Relaxed structures from a DFT study of an O vacancy holding one H in amorphous InGaZnO4 (cooled at 3 K/ps)

They can include metastable forms and reference structures, such as a clean host or a free molecule. Learned potentials proposed many of the starting structures, and made any amorphous part.

A periodic cell (24 Ga, 1 H, 24 In, 95 O and 24 Zn atoms, charge +1), relaxed in r2SCAN:
168
Lattice="12.7568 0 0 0 12.7568 0 0 0 12.7568" pbc="T T T"
O 12.398 8.268 0.147
Zn 2.525 10.675 0.053
O 9.588 1.089 0.215
O 4.864 10.356 0.167
O 2.536 8.637 0.345
O 4.858 3.934 0.393
O 9.838 10.473 0.431
O 5.233 7.372 0.52
Ga 8.62 8.954 0.507
O 1.692 5.408 0.633
O 5.17 0.749 0.73
O 9.597 7.399 0.694
Zn 12.579 4.708 0.94
Ga 4.268 8.794 1.016
Zn 5.257 5.637 1.242
In 11.871 10.154 1.164
In 6.226 11.639 1.205
O 11.791 2.972 1.316
Ga 8.415 4.348 1.348
Zn 5.759 2.54 1.435
O 2.536 2.347 1.478
In 1.17 7.413 1.466
Zn 12.519 1.003 1.626
O 2.432 11.784 1.707
O 7.129 5.553 1.784
O 7.66 9.691 1.91
Zn 8.933 1.252 2.012
O 7.621 2.75 1.96
Zn 2.578 4.277 2.014
O 12.231 6.157 2.208
O 11.454 12.079 2.209
O 7.855 12.437 2.361
In 3.591 0.741 2.478
O 9.735 4.773 2.565
O 0.543 9.266 2.574
In 10.287 6.886 2.713
In 9.328 10.976 2.66
O 10.625 9.254 2.784
O 4.154 5.268 2.889
O 3.832 9.034 2.856
O 5.068 12.024 3.005
O 4.939 2.312 3.195
In 11.138 3.28 3.305
O 2.056 6.878 3.29
In 1.986 10.564 3.313
O 12.59 1.42 3.538
O 1.325 3.905 3.53
Ga 7.099 6.086 3.556
Ga 3.891 7.184 3.639
O 5.793 7.381 3.694
Zn 7.246 8.798 3.69
O 9.597 1.956 3.771
O 8.511 7.261 3.777
Zn 7.746 2.834 3.981
Ga 4.775 3.911 4.012
Ga 12.023 9.285 4.041
Zn 4.802 10.334 4.03
Zn 6.7 12.452 4.028
Ga 11.722 12.489 4.118
In 0.52 5.748 4.25
O 2.582 0.94 4.425
Ga 1.295 2.306 4.436
O 6.595 4.423 4.393
O 11.932 7.399 4.515
O 6.663 10.48 4.529
O 0.126 11.016 4.499
O 9.907 11.781 4.515
O 11.659 4.477 4.882
O 7.348 1.209 5.018
O 3.126 10.661 5.067
O 3.627 3.947 5.453
O 3.66 7.187 5.493
In 9.361 0.841 5.731
O 11.114 9.478 5.715
O 11.438 0.608 5.809
Zn 10.213 4.781 6.018
Ga 3.112 5.581 6.211
Ga 11.224 7.709 6.194
In 2.994 12.524 6.177
O 0.91 2.532 6.257
O 8.709 3.549 6.289
Zn 9.622 10.642 6.305
Zn 6.918 4.488 6.414
O 1.283 5.702 6.433
O 9.748 6.622 6.38
O 6.942 6.378 6.463
O 8.238 9.268 6.466
O 5.176 12.319 6.486
Zn 6.279 1.189 6.588
O 1.048 8.892 6.617
In 3.093 9.172 6.745
In 6.585 10.54 6.698
Zn 5.293 7.23 6.809
O 5.145 9.103 6.811
In 12.67 10.593 6.817
O 8.209 12.057 6.846
Ga 12.737 1.094 6.991
Ga 8.221 7.545 6.979
O 1.055 12.339 6.986
Zn 3.845 2.846 7.068
O 5.851 3.041 7.173
Zn 0.751 4.064 7.505
O 4.394 5.623 7.555
O 10.896 11.175 7.785
O 11.706 7.511 7.933
O 3.403 1.129 7.957
O 9.803 1.455 7.96
Ga 9.28 3.223 8.045
O 3.209 11.023 8.091
O 10.646 4.448 8.176
In 0.928 7.172 8.202
O 2.593 3.696 8.383
O 2.888 7.803 8.36
Zn 10.194 6.465 8.561
O 6.496 0.991 8.655
O 12.598 1.688 8.721
In 4.807 12.366 8.654
O 8.553 7.518 8.794
In 8.178 12.406 8.888
Ga 6.375 2.792 9.019
O 6.436 11.024 9.007
Ga 3.797 4.951 9.115
O 0.339 5.092 9.165
O 0.245 10.288 9.242
O 7.99 3.635 9.287
Ga 1.922 11.107 9.373
In 2.015 1.949 9.535
Ga 11.08 10.659 9.528
Ga 10.896 1.284 9.571
O 5 3.733 9.788
Ga 11.527 4.519 10.022
Zn 8.946 8.868 10.031
O 9.195 10.834 9.986
O 1.59 12.706 10.196
O 9.05 0.836 10.37
O 10.109 5.838 10.419
O 1.175 7.386 10.448
In 3.281 8.04 10.402
O 5.261 8.479 10.485
O 10.97 2.846 10.604
O 3.441 5.856 10.646
O 10.984 8.962 10.573
O 11.379 12.384 10.564
H 4.914 12.442 10.668
Zn 8.447 4.943 10.771
O 2.494 10.053 10.828
In 6.184 10.225 11.031
In 0.399 9.163 11.114
O 1.378 3.244 11.16
In 1.451 5.345 11.217
O 3.399 1.673 11.299
O 6.382 2.26 11.318
O 6.726 5.458 11.365
Ga 0.258 12.498 11.443
Ga 5.577 4.046 11.511
Zn 6.277 7.275 11.619
O 7.744 8.75 11.647
Ga 5.032 0.989 11.68
Zn 8.266 2.061 11.695
O 12.126 5.269 11.831
In 9.318 12.031 11.849
In 10.968 7.076 11.905
O 7.196 11.753 12.061
O 8.95 3.829 12.408
O 0.374 10.906 12.384
Ga 2.065 2.173 12.498
Zn 10.713 2.742 12.509
O 0.564 1.02 12.672

A periodic cell (24 Ga, 1 H, 24 In, 95 O and 24 Zn atoms, charge +1), relaxed in HSE06:
168
Lattice="12.7568 0 0 0 12.7568 0 0 0 12.7568" pbc="T T T"
O 12.41 8.27 0.144
Zn 2.493 10.669 0.082
O 9.58 1.081 0.201
O 4.892 10.352 0.189
O 4.879 3.938 0.372
O 2.531 8.657 0.39
O 9.852 10.481 0.419
O 5.216 7.371 0.526
Ga 8.636 8.966 0.501
O 1.678 5.419 0.635
O 5.169 0.753 0.718
O 9.616 7.413 0.674
Zn 12.563 4.723 0.94
Ga 4.27 8.8 1.027
Zn 5.251 5.635 1.241
In 11.874 10.145 1.162
In 6.222 11.665 1.197
O 11.78 2.978 1.319
Ga 8.408 4.332 1.336
Zn 5.746 2.543 1.435
O 2.55 2.344 1.469
In 1.17 7.418 1.476
Zn 12.509 1.004 1.627
O 2.441 11.785 1.742
O 7.128 5.538 1.769
O 7.7 9.683 1.921
Zn 8.917 1.247 2.001
O 7.615 2.746 1.964
Zn 2.564 4.279 2.018
O 12.221 6.175 2.211
O 11.45 12.068 2.209
O 7.863 12.417 2.351
In 3.591 0.749 2.494
O 9.738 4.77 2.528
O 0.543 9.273 2.576
In 9.345 10.974 2.648
In 10.274 6.877 2.682
O 10.633 9.252 2.772
O 4.152 5.267 2.887
O 3.841 9.028 2.868
O 5.081 12.043 2.998
O 4.931 2.323 3.195
In 11.116 3.28 3.297
O 2.055 6.866 3.287
In 1.969 10.568 3.327
O 12.582 1.416 3.54
O 1.322 3.907 3.539
Ga 7.1 6.076 3.533
Ga 3.89 7.185 3.643
O 5.798 7.365 3.683
Zn 7.24 8.784 3.67
O 9.598 1.951 3.766
O 8.517 7.237 3.756
Zn 7.743 2.821 3.986
Ga 4.775 3.919 4.014
Ga 12.018 9.278 4.035
Zn 4.789 10.358 4.02
Zn 6.726 12.428 4.024
Ga 11.716 12.483 4.115
In 0.511 5.747 4.241
O 2.583 0.955 4.434
Ga 1.28 2.306 4.437
O 6.597 4.426 4.389
O 11.955 7.406 4.527
O 6.649 10.465 4.536
O 0.117 11.012 4.491
O 9.9 11.774 4.508
O 11.638 4.491 4.848
O 7.365 1.191 5.027
O 3.116 10.678 5.067
O 3.64 3.961 5.459
O 3.665 7.189 5.492
In 9.366 0.817 5.73
O 11.118 9.477 5.709
O 11.431 0.594 5.806
Zn 10.217 4.8 6.021
O 0.88 2.536 6.249
Ga 3.11 5.59 6.206
Ga 11.233 7.716 6.192
In 2.989 12.533 6.179
O 8.71 3.573 6.292
Zn 9.62 10.627 6.318
Zn 6.923 4.498 6.411
O 1.286 5.704 6.433
O 9.753 6.643 6.384
O 6.932 6.387 6.513
O 8.223 9.269 6.489
O 5.172 12.31 6.494
Zn 6.29 1.174 6.593
O 1.059 8.92 6.636
In 6.578 10.534 6.694
Zn 5.276 7.234 6.833
O 5.132 9.114 6.838
In 3.092 9.196 6.756
In 12.671 10.601 6.804
O 8.207 12.052 6.865
Ga 12.73 1.092 6.984
Ga 8.223 7.546 6.997
O 1.05 12.342 6.956
Zn 3.852 2.852 7.072
O 5.857 3.033 7.169
Zn 0.765 4.069 7.507
O 4.362 5.627 7.569
O 10.912 11.149 7.785
O 3.403 1.121 7.95
O 9.82 1.471 7.949
O 11.73 7.501 7.919
Ga 9.285 3.227 8.036
O 3.2 11.034 8.108
O 10.645 4.455 8.176
In 0.936 7.173 8.203
O 2.592 3.673 8.395
O 2.879 7.819 8.352
Zn 10.214 6.475 8.562
In 4.804 12.362 8.647
O 6.489 0.985 8.657
O 12.606 1.669 8.718
O 8.577 7.526 8.801
In 8.154 12.386 8.901
Ga 6.377 2.788 9.008
O 6.425 11.027 9.028
Ga 3.788 4.932 9.122
O 0.341 5.093 9.172
O 7.994 3.619 9.282
O 0.247 10.297 9.271
Ga 1.925 11.099 9.398
In 2.013 1.936 9.54
Ga 11.09 10.662 9.533
Ga 10.897 1.284 9.56
O 5.013 3.737 9.786
Ga 11.528 4.519 10.019
Zn 8.949 8.873 10.047
O 9.207 10.838 9.985
O 1.584 12.702 10.202
O 9.05 0.819 10.351
O 10.125 5.841 10.422
O 1.18 7.391 10.447
In 3.282 8.037 10.377
O 5.245 8.492 10.51
O 10.975 2.844 10.595
O 3.416 5.859 10.629
O 10.992 8.959 10.579
O 11.379 12.389 10.562
H 4.922 12.441 10.666
Zn 8.456 4.944 10.758
O 2.49 10.035 10.84
In 0.405 9.16 11.115
In 6.176 10.226 11.05
O 1.397 3.246 11.161
In 1.446 5.346 11.221
O 3.386 1.653 11.293
O 6.38 2.258 11.311
O 6.734 5.471 11.344
Ga 0.252 12.496 11.443
Ga 5.607 4.051 11.5
Zn 6.271 7.283 11.635
Ga 5.025 1 11.673
Zn 8.268 2.052 11.666
O 7.74 8.762 11.656
O 12.129 5.278 11.827
In 9.316 12.03 11.841
In 10.985 7.083 11.895
O 7.206 11.741 12.067
O 8.937 3.816 12.397
O 0.371 10.906 12.387
Ga 2.065 2.164 12.496
Zn 10.703 2.736 12.504
O 0.564 1.014 12.674

A periodic cell (24 Ga, 24 In, 96 O and 24 Zn atoms), relaxed in r2SCAN:
168
Lattice="12.7568 0 0 0 12.7568 0 0 0 12.7568" pbc="T T T"
Zn 2.619 10.702 0.047
O 9.578 1.105 0.225
O 12.392 8.279 0.161
O 4.815 10.365 0.272
O 4.858 3.944 0.403
O 2.535 8.636 0.371
O 5.236 7.38 0.537
Ga 8.591 8.991 0.495
O 9.848 10.486 0.452
O 1.675 5.415 0.635
O 9.578 7.432 0.691
O 5.154 0.757 0.753
Zn 12.554 4.732 0.933
Ga 4.26 8.781 1.064
Zn 5.262 5.643 1.238
In 11.88 10.169 1.176
In 6.218 11.648 1.244
O 11.783 2.988 1.313
Zn 5.747 2.537 1.431
Ga 8.404 4.355 1.352
O 2.528 2.371 1.486
In 1.161 7.423 1.473
Zn 12.526 1.015 1.63
O 2.421 11.809 1.714
O 7.127 5.562 1.802
O 7.668 9.693 1.942
Zn 8.919 1.258 2.019
O 7.608 2.759 1.964
Zn 2.567 4.298 2.024
O 12.22 6.171 2.218
O 11.469 12.095 2.211
O 7.849 12.45 2.401
In 3.586 0.754 2.483
O 9.736 4.788 2.55
O 0.547 9.273 2.589
In 10.275 6.911 2.699
In 9.326 10.982 2.663
O 10.632 9.26 2.801
O 4.155 5.279 2.894
O 3.82 9.028 2.9
O 5.051 12.034 3.041
O 4.939 2.325 3.204
In 11.131 3.295 3.303
O 2.05 6.866 3.289
In 1.987 10.582 3.314
O 12.584 1.441 3.541
O 1.318 3.92 3.541
Ga 7.095 6.095 3.572
Ga 3.883 7.182 3.653
O 5.792 7.388 3.728
Zn 7.259 8.809 3.73
O 9.585 1.979 3.773
O 8.514 7.26 3.794
Zn 7.723 2.841 3.978
Ga 4.769 3.921 4.021
Ga 12.031 9.297 4.056
Zn 4.795 10.336 4.073
Zn 6.681 12.464 4.061
Ga 11.728 12.501 4.123
In 0.51 5.756 4.26
O 2.574 0.957 4.43
Ga 1.29 2.32 4.446
O 6.588 4.434 4.409
O 11.94 7.411 4.532
O 6.661 10.496 4.54
O 0.13 11.03 4.506
O 9.923 11.794 4.507
O 11.645 4.488 4.885
O 7.337 1.233 5.03
O 3.106 10.675 5.078
O 3.619 3.951 5.461
O 3.638 7.179 5.499
In 9.359 0.862 5.725
O 11.128 9.49 5.731
O 11.432 0.635 5.809
Zn 10.215 4.785 6.044
Ga 3.098 5.579 6.228
Ga 11.234 7.722 6.209
In 2.992 12.538 6.19
O 0.895 2.554 6.262
O 8.708 3.554 6.31
Zn 9.636 10.656 6.297
Zn 6.915 4.488 6.435
O 1.27 5.705 6.449
O 9.759 6.631 6.396
O 8.251 9.262 6.391
O 6.951 6.38 6.47
O 5.174 12.33 6.466
Zn 6.267 1.202 6.6
O 1.04 8.886 6.623
O 5.139 9.108 6.741
In 6.606 10.541 6.711
Zn 5.293 7.235 6.763
In 3.087 9.185 6.759
In 12.686 10.603 6.845
O 8.252 12.074 6.816
Ga 12.727 1.114 7
Ga 8.227 7.561 6.964
O 1.042 12.364 6.972
Zn 3.843 2.849 7.075
O 5.845 3.052 7.193
Zn 0.743 4.067 7.53
O 4.397 5.637 7.554
O 10.903 11.181 7.797
O 3.398 1.14 7.944
O 9.814 1.471 7.976
O 11.704 7.529 7.952
Ga 9.273 3.23 8.069
O 3.184 11.015 8.066
O 10.631 4.469 8.191
In 0.925 7.183 8.217
O 2.592 3.715 8.392
O 2.889 7.807 8.369
O 6.521 0.99 8.638
Zn 10.181 6.501 8.581
O 12.601 1.713 8.728
In 4.826 12.34 8.652
O 8.548 7.573 8.781
O 6.535 10.982 8.883
In 8.203 12.406 8.867
Ga 6.372 2.773 9.048
Ga 3.804 4.968 9.117
O 0.322 5.11 9.174
O 7.98 3.643 9.308
O 0.264 10.312 9.251
Ga 1.962 11.121 9.41
In 2.042 1.955 9.549
Ga 11.095 10.664 9.541
Ga 10.901 1.298 9.586
O 5.01 3.759 9.785
Ga 11.506 4.542 10.035
Zn 8.856 8.933 10.033
O 9.225 10.86 9.997
O 1.589 12.723 10.206
O 9.046 0.842 10.376
O 10.077 5.856 10.427
In 3.281 8.041 10.416
O 1.17 7.395 10.458
O 5.236 8.556 10.521
O 10.958 2.865 10.613
O 10.994 8.973 10.581
O 11.388 12.405 10.576
O 3.432 5.862 10.651
O 4.78 12.154 10.713
Zn 8.411 4.965 10.788
O 2.474 10.036 10.851
In 6.017 10.404 11.015
In 0.407 9.181 11.134
O 1.34 3.261 11.163
In 1.436 5.357 11.217
O 3.412 1.77 11.304
O 6.352 2.243 11.31
O 6.69 5.491 11.381
Ga 5.567 4.042 11.516
Ga 0.266 12.509 11.458
Zn 6.279 7.343 11.621
O 7.71 8.797 11.65
Ga 4.985 0.931 11.684
Zn 8.235 2.053 11.696
O 12.104 5.308 11.83
In 10.943 7.122 11.892
In 9.319 12.039 11.861
O 7.247 11.712 12.153
O 8.92 3.833 12.408
O 0.376 10.923 12.398
Ga 2.061 2.209 12.501
Zn 10.688 2.752 12.515
O 0.573 1.039 12.68

A periodic cell (24 Ga, 1 H, 24 In, 95 O and 24 Zn atoms, net moment 1 μB), relaxed in r2SCAN:
168
Lattice="12.7568 0 0 0 12.7568 0 0 0 12.7568" pbc="T T T"
Zn 2.547 10.785 0.03
O 12.407 8.273 0.148
O 9.626 1.092 0.215
O 4.958 10.318 0.19
O 4.832 3.928 0.392
O 2.509 8.748 0.388
O 9.868 10.471 0.437
O 5.168 7.351 0.517
Ga 8.638 8.96 0.509
O 1.703 5.433 0.633
O 5.081 0.664 0.711
O 9.615 7.404 0.705
Zn 12.587 4.737 0.94
Ga 4.254 8.805 1.024
Zn 5.272 5.614 1.234
In 11.892 10.156 1.174
In 6.271 11.637 1.22
Zn 5.725 2.46 1.306
O 11.827 2.992 1.329
Ga 8.41 4.349 1.348
O 2.486 2.355 1.487
In 1.181 7.437 1.468
Zn 12.543 0.999 1.64
O 7.132 5.556 1.809
O 2.391 11.831 1.786
O 7.589 2.733 1.908
O 7.692 9.686 1.928
Zn 8.935 1.259 1.996
Zn 2.593 4.286 2.013
O 12.237 6.17 2.215
O 11.47 12.079 2.22
O 7.871 12.444 2.38
In 3.587 0.746 2.532
O 9.72 4.768 2.59
O 0.541 9.264 2.597
In 10.287 6.879 2.718
In 9.345 10.98 2.667
O 10.631 9.253 2.792
O 4.165 5.267 2.899
O 3.845 9.028 2.875
O 5.086 12.018 3.026
O 4.953 2.315 3.135
In 11.132 3.279 3.302
O 2.067 6.884 3.281
In 1.987 10.553 3.341
O 12.603 1.426 3.548
O 1.363 3.92 3.555
Ga 7.106 6.069 3.59
Ga 3.907 7.171 3.635
O 5.808 7.375 3.716
Zn 7.262 8.791 3.704
O 9.585 1.956 3.751
O 8.52 7.251 3.794
Zn 7.709 2.81 3.94
Ga 4.785 3.89 4.003
Zn 4.817 10.33 4.038
Ga 12.02 9.283 4.054
Zn 6.705 12.445 4.057
Ga 11.726 12.495 4.129
In 0.533 5.755 4.249
O 6.596 4.401 4.412
O 2.6 0.967 4.472
Ga 1.303 2.322 4.459
O 11.935 7.396 4.525
O 6.679 10.473 4.543
O 0.118 11.016 4.52
O 9.912 11.791 4.519
O 11.672 4.48 4.867
O 7.336 1.214 5.032
O 3.14 10.667 5.081
O 3.662 3.918 5.468
O 3.661 7.161 5.486
In 9.356 0.869 5.734
O 11.102 9.474 5.72
O 11.433 0.623 5.811
Zn 10.217 4.777 5.991
Ga 3.123 5.551 6.213
Ga 11.219 7.707 6.198
In 3.01 12.526 6.212
O 0.882 2.543 6.267
O 8.74 3.522 6.252
Zn 9.619 10.649 6.302
O 1.292 5.698 6.425
O 6.959 6.345 6.444
O 9.752 6.611 6.378
Zn 6.921 4.442 6.471
O 8.242 9.257 6.465
O 5.198 12.321 6.511
Zn 6.305 1.204 6.642
O 1.044 8.887 6.591
In 3.099 9.162 6.721
In 6.59 10.534 6.715
Zn 5.307 7.207 6.768
O 5.155 9.081 6.787
In 12.67 10.591 6.815
O 8.225 12.057 6.843
Ga 12.731 1.095 7
Ga 8.219 7.531 6.971
O 1.05 12.342 6.989
Zn 3.919 2.851 7.126
O 5.888 3.017 7.269
Zn 0.747 4.071 7.509
O 4.402 5.62 7.556
O 10.898 11.177 7.783
O 11.7 7.516 7.936
O 3.407 1.123 7.977
O 9.815 1.467 7.957
Ga 9.295 3.237 8.022
O 3.21 11.013 8.053
O 10.684 4.445 8.153
In 0.923 7.172 8.191
O 2.885 7.797 8.322
O 2.59 3.701 8.376
Zn 10.192 6.443 8.553
O 6.529 0.952 8.682
O 12.602 1.68 8.734
In 4.829 12.359 8.684
O 8.558 7.512 8.783
In 8.2 12.388 8.893
O 6.475 10.988 8.995
Ga 3.816 4.943 9.123
Ga 6.433 2.722 9.232
O 7.997 3.745 9.189
O 0.341 5.114 9.159
O 0.245 10.271 9.221
Ga 1.924 11.093 9.336
In 2.014 1.957 9.534
Ga 11.092 10.646 9.522
Ga 10.893 1.286 9.577
O 4.96 3.713 9.811
Ga 11.533 4.527 10.019
Zn 8.96 8.847 10.03
O 9.214 10.812 9.986
O 1.592 12.688 10.172
In 3.304 8.051 10.345
O 9.092 0.824 10.366
O 10.109 5.832 10.414
O 1.178 7.402 10.43
O 5.282 8.479 10.484
O 10.986 2.853 10.603
O 3.432 5.894 10.621
O 11.001 8.951 10.577
H 4.685 12.18 10.609
O 11.395 12.363 10.559
Zn 8.435 4.908 10.777
O 2.486 10.02 10.777
In 6.238 10.208 11.029
O 1.35 3.297 11.14
In 0.424 9.172 11.124
O 6.572 2.421 11.202
In 1.457 5.389 11.209
O 3.309 1.673 11.337
O 6.728 5.455 11.41
Ga 0.27 12.5 11.432
Ga 5.605 3.99 11.526
Zn 6.258 7.259 11.634
Zn 8.306 2.049 11.749
O 7.769 8.714 11.653
O 12.135 5.291 11.832
In 9.357 12.025 11.844
In 10.965 7.082 11.897
Ga 4.089 0.181 11.986
O 7.27 11.681 12.094
O 9.036 3.874 12.439
O 0.391 10.92 12.39
Ga 1.973 2.252 12.513
Zn 10.754 2.767 12.514
O 0.496 1.059 12.643

A periodic cell (24 Ga, 1 H, 24 In, 95 O and 24 Zn atoms, net moment 1 μB), relaxed in HSE06:
168
Lattice="12.7568 0 0 0 12.7568 0 0 0 12.7568" pbc="T T T"
O 12.421 8.275 0.143
Zn 2.517 10.777 0.061
O 9.618 1.084 0.203
O 4.99 10.315 0.214
O 4.855 3.935 0.372
O 2.512 8.764 0.426
O 9.879 10.479 0.427
O 5.16 7.354 0.522
Ga 8.652 8.971 0.505
O 1.691 5.445 0.634
O 5.078 0.664 0.708
O 9.634 7.418 0.684
Zn 12.574 4.753 0.941
Ga 4.261 8.812 1.035
Zn 5.268 5.617 1.231
In 11.895 10.146 1.169
In 6.27 11.66 1.216
Zn 5.708 2.468 1.313
O 11.818 2.998 1.331
Ga 8.403 4.33 1.337
O 2.5 2.355 1.478
In 1.183 7.444 1.475
Zn 12.533 1 1.64
O 7.135 5.541 1.793
O 2.401 11.834 1.824
O 7.583 2.727 1.917
O 7.731 9.68 1.94
Zn 8.92 1.255 1.988
Zn 2.579 4.293 2.02
O 12.228 6.188 2.218
O 11.467 12.067 2.219
O 7.882 12.424 2.372
In 3.588 0.751 2.546
O 9.725 4.762 2.552
O 0.545 9.273 2.597
In 10.275 6.868 2.686
In 9.365 10.977 2.655
O 10.642 9.251 2.778
O 4.166 5.266 2.897
O 3.854 9.023 2.885
O 5.101 12.036 3.023
O 4.94 2.325 3.139
In 11.116 3.28 3.295
O 2.068 6.871 3.275
In 1.972 10.559 3.357
O 12.597 1.421 3.548
O 1.36 3.921 3.564
Ga 7.108 6.061 3.565
Ga 3.908 7.174 3.639
O 9.591 1.952 3.747
O 5.814 7.362 3.7
Zn 7.258 8.779 3.687
O 8.527 7.228 3.773
Zn 7.718 2.804 3.954
Ga 4.787 3.9 4.004
Ga 12.017 9.277 4.046
Zn 4.803 10.353 4.031
Zn 6.733 12.423 4.054
Ga 11.721 12.489 4.124
In 0.527 5.756 4.24
O 6.6 4.406 4.407
O 2.601 0.978 4.48
Ga 1.29 2.32 4.458
O 11.967 7.407 4.537
O 0.11 11.011 4.511
O 9.906 11.784 4.511
O 6.664 10.459 4.553
O 11.654 4.496 4.833
O 7.357 1.197 5.042
O 3.128 10.681 5.082
O 3.677 3.933 5.473
O 3.669 7.163 5.484
In 9.362 0.839 5.735
O 11.106 9.474 5.711
O 11.428 0.609 5.806
Zn 10.221 4.797 5.993
Ga 3.123 5.56 6.207
Ga 11.231 7.715 6.195
In 3.003 12.533 6.217
O 0.853 2.546 6.257
O 8.739 3.55 6.252
Zn 9.615 10.63 6.316
O 1.297 5.699 6.424
O 9.757 6.634 6.375
Zn 6.923 4.45 6.473
O 6.947 6.356 6.491
O 8.224 9.256 6.48
O 5.193 12.311 6.521
Zn 6.314 1.189 6.646
O 1.054 8.917 6.611
In 3.096 9.184 6.734
In 6.58 10.527 6.716
Zn 5.29 7.211 6.807
O 5.14 9.091 6.821
In 12.67 10.598 6.805
O 8.226 12.05 6.863
Ga 12.724 1.094 6.993
Ga 8.223 7.532 6.985
O 1.043 12.345 6.96
Zn 3.923 2.855 7.131
O 5.892 3.007 7.266
Zn 0.761 4.074 7.509
O 4.368 5.622 7.572
O 10.911 11.152 7.781
O 9.833 1.483 7.942
O 11.724 7.507 7.921
O 3.406 1.114 7.973
Ga 9.3 3.242 8.01
O 3.198 11.024 8.065
O 10.681 4.453 8.15
In 0.931 7.167 8.195
O 2.875 7.809 8.318
O 2.587 3.677 8.389
Zn 10.211 6.454 8.554
O 6.519 0.943 8.685
O 12.61 1.662 8.731
In 4.823 12.355 8.679
O 8.583 7.522 8.786
In 8.175 12.369 8.907
O 6.462 10.99 9.015
Ga 3.802 4.926 9.131
Ga 6.433 2.717 9.223
O 8.003 3.726 9.185
O 0.34 5.113 9.164
O 0.241 10.284 9.248
Ga 1.924 11.083 9.357
In 2.01 1.945 9.539
Ga 11.098 10.653 9.527
Ga 10.893 1.287 9.565
O 4.974 3.725 9.806
Ga 11.532 4.527 10.015
Zn 8.961 8.853 10.046
O 9.224 10.817 9.986
O 1.59 12.683 10.176
O 9.093 0.807 10.346
In 3.302 8.045 10.325
O 10.123 5.835 10.416
O 1.176 7.402 10.428
O 5.265 8.493 10.505
O 10.99 2.851 10.594
O 3.405 5.897 10.606
O 11.006 8.949 10.584
H 4.682 12.163 10.613
O 11.396 12.37 10.558
Zn 8.44 4.911 10.761
O 2.478 9.996 10.779
In 6.226 10.21 11.049
O 1.362 3.3 11.144
In 0.426 9.169 11.121
O 6.572 2.42 11.185
In 1.448 5.389 11.214
O 3.298 1.664 11.329
O 6.734 5.467 11.388
Ga 0.266 12.496 11.432
Ga 5.631 3.995 11.513
Zn 6.253 7.267 11.643
Zn 8.31 2.045 11.716
O 7.765 8.729 11.662
O 12.134 5.297 11.831
In 9.353 12.025 11.838
In 10.981 7.087 11.888
Ga 4.085 0.186 11.988
O 7.276 11.675 12.099
O 9.023 3.859 12.428
O 0.384 10.918 12.39
Ga 1.972 2.246 12.511
Zn 10.745 2.762 12.511
O 0.501 1.05 12.645
